Relaxed crystal structures

Ac5Pd2O12 (C2/m), relaxed in r2SCAN:
{"group": "C2/m", "cell": {"a": 13.334, "b": 6.23, "c": 7.981, "beta": 107.04}, "sites": [["Pd", "4g", 0, 0.2448, 0], ["Ac", "2c", 0, 0, 0.5], ["Ac", "4i", 0.3054, 0, 0.161], ["Ac", "4i", 0.3108, 0, 0.6459], ["O", "4i", -0.0002, 0, 0.1625], ["O", "4i", 0.4983, 0, 0.162], ["O", "8j", 0.1543, 0.2479, 0.5792], ["O", "8j", 0.1563, 0.2588, 0.077]]}

Ce5Ti2O12 (C2/m), relaxed in r2SCAN:
{"group": "C2/m", "cell": {"a": 12.665, "b": 5.984, "c": 7.518, "beta": 107.08}, "sites": [["Ce", "2a", 0, 0, 0], ["Ce", "4i", 0.3081, 0, 0.6623], ["Ce", "4i", 0.3107, 0, 0.1467], ["Ti", "4h", 0, 0.2377, 0.5], ["O", "4i", 0.0003, 0, 0.3258], ["O", "4i", 0.4988, 0, 0.6773], ["O", "8j", 0.1549, 0.2488, 0.0764], ["O", "8j", 0.1599, 0.264, 0.5811]]}

Ce5Nb2O12 (C2/m), relaxed in r2SCAN:
{"group": "C2/m", "cell": {"a": 12.678, "b": 5.997, "c": 7.774, "beta": 107.8}, "sites": [["Ce", "2a", 0, 0, 0], ["Ce", "4i", 0.3116, 0, 0.1431], ["Ce", "4i", 0.3124, 0, 0.6702], ["Nb", "4h", 0, 0.22, 0.5], ["O", "4i", 0.0004, 0, 0.2988], ["O", "4i", 0.4992, 0, 0.6814], ["O", "8j", 0.1568, 0.2514, 0.0765], ["O", "8j", 0.1618, 0.2628, 0.5822]]}

Ac5Pt2O12 (C2/m), relaxed in r2SCAN:
{"group": "C2/m", "cell": {"a": 13.363, "b": 6.288, "c": 7.959, "beta": 107.01}, "sites": [["Pt", "4g", 0, 0.2459, 0], ["Ac", "2c", 0, 0, 0.5], ["Ac", "4i", 0.3044, 0, 0.161], ["Ac", "4i", 0.309, 0, 0.6449], ["O", "4i", 0.0003, 0, 0.8399], ["O", "4i", 0.4985, 0, 0.1602], ["O", "8j", 0.1538, 0.2473, 0.5783], ["O", "8j", 0.1569, 0.2587, 0.0779]]}

La5Pt2O12 (C2/m), relaxed in r2SCAN:
{"group": "C2/m", "cell": {"a": 13.006, "b": 6.159, "c": 7.675, "beta": 107.09}, "sites": [["La", "2a", 0, 0, 0], ["La", "4i", 0.3049, 0, 0.1425], ["La", "4i", 0.3043, 0, 0.6627], ["Pt", "4h", 0, 0.2467, 0.5], ["O", "4i", 0.0001, 0, 0.3329], ["O", "4i", 0.4992, 0, 0.6687], ["O", "8j", 0.153, 0.2472, 0.0763], ["O", "8j", 0.1606, 0.2602, 0.5805]]}

Nd5Pd2O12 (C2/m), relaxed in r2SCAN:
{"group": "C2/m", "cell": {"a": 12.787, "b": 6.026, "c": 7.523, "beta": 107.09}, "sites": [["Nd", "2a", 0, 0, 0], ["Nd", "4i", 0.3041, 0, 0.1422], ["Nd", "4i", 0.3052, 0, 0.6642], ["Pd", "4h", 0, 0.2464, 0.5], ["O", "4i", 0.0003, 0, 0.6744], ["O", "4i", 0.4996, 0, 0.6761], ["O", "8j", 0.153, 0.2491, 0.0759], ["O", "8j", 0.1615, 0.2622, 0.5802]]}

Er5Rh2O12 (C2/m), relaxed in r2SCAN:
{"group": "C2/m", "cell": {"a": 12.136, "b": 5.817, "c": 7.134, "beta": 107.21}, "sites": [["Er", "2a", 0, 0, 0], ["Er", "4i", 0.3018, 0, 0.1392], ["Er", "4i", 0.3092, 0, 0.6712], ["Rh", "4h", 0, 0.2467, 0.5], ["O", "4i", 0.0001, 0, 0.3162], ["O", "4i", 0.4996, 0, 0.3081], ["O", "8j", 0.1522, 0.2494, 0.0734], ["O", "8j", 0.1663, 0.2645, 0.5848]]}

Ac5Rh2O12 (C2/m), relaxed in r2SCAN:
{"group": "C2/m", "cell": {"a": 13.242, "b": 6.243, "c": 7.992, "beta": 107.06}, "sites": [["Rh", "4g", 0, 0.2442, 0], ["Ac", "2c", 0, 0, 0.5], ["Ac", "4i", 0.3068, 0, 0.1627], ["Ac", "4i", 0.3123, 0, 0.646], ["O", "4i", 0.0002, 0, 0.16], ["O", "4i", 0.4981, 0, 0.1609], ["O", "8j", 0.1549, 0.2483, 0.5804], ["O", "8j", 0.1543, 0.2601, 0.0763]]}

Bi5Rh2O12 (C2/m), relaxed in r2SCAN:
{"group": "C2/m", "cell": {"a": 12.602, "b": 6.037, "c": 7.364, "beta": 106.76}, "sites": [["Bi", "2a", 0, 0, 0], ["Bi", "4i", 0.3043, 0, 0.6601], ["Bi", "4i", 0.3067, 0, 0.1446], ["Rh", "4h", 0, 0.2466, 0.5], ["O", "4i", 0.001, 0, 0.3239], ["O", "4i", 0.4975, 0, 0.6801], ["O", "8j", 0.1548, 0.25, 0.0807], ["O", "8j", 0.1627, 0.2624, 0.582]]}
